Relaxed structures: F-43m BeTe(110) on Pnma PrScO3(100)

2 cells of BeTe(110) on 1 of PrScO3(100), with [001] along [001]; the film is strained by +0.7% and −0.6% in the plane and +0.3% along its normal. The learned potential PET-MAD placed the film on the substrate, for up to three pairs of terminations. DFT then relaxed up to 6 Å on each side of the interface, with the rest of the substrate held and the rest of the film rigid, and the same atoms of each slab alone.

The strained slab of F-43m BeTe(110) alone (20 Be and 20 Te atoms), relaxed in r2SCAN+rVV10:
40
Lattice="5.6084 0 0 0 8.0379 0 0 0 32" pbc="T T F"
Te 4.982 2.009 6.868
Te 4.983 6.03 6.867
Be 0.478 0 7.5
Be 0.476 4.02 7.499
Be 3.702 2.012 8.95
Te 2.295 0.004 9.031
Te 2.297 4.023 9.029
Be 3.701 6.034 8.95
Be 0.881 0.003 11.025
Te 5.094 2.014 10.997
Be 0.882 4.021 11.025
Te 5.092 6.03 10.995
Te 2.3 0.003 12.996
Be 3.697 2.009 12.998
Te 2.3 4.022 12.996
Be 3.697 6.028 12.998
Be 0.892 -0.001 14.999
Te 5.104 2.012 14.998
Be 0.892 4.018 14.999
Te 5.104 6.031 14.998
Te 2.3 0.003 16.999
Be 3.697 2.009 17.001
Te 2.3 4.022 16.999
Be 3.697 6.028 17.001
Be 0.892 -0.001 19.002
Te 5.104 2.012 19
Be 0.892 4.018 19.002
Te 5.104 6.031 19
Te 2.288 0.003 21.001
Be 3.684 2.012 20.972
Te 2.288 4.022 21.001
Be 3.684 6.031 20.972
Be 0.902 0.005 23.049
Te 5.103 2.014 22.967
Be 0.902 4.024 23.049
Te 5.103 6.033 22.967
Be 3.286 2.011 24.499
Be 3.286 6.03 24.499
Te 2.184 0.002 25.133
Te 2.184 4.021 25.133
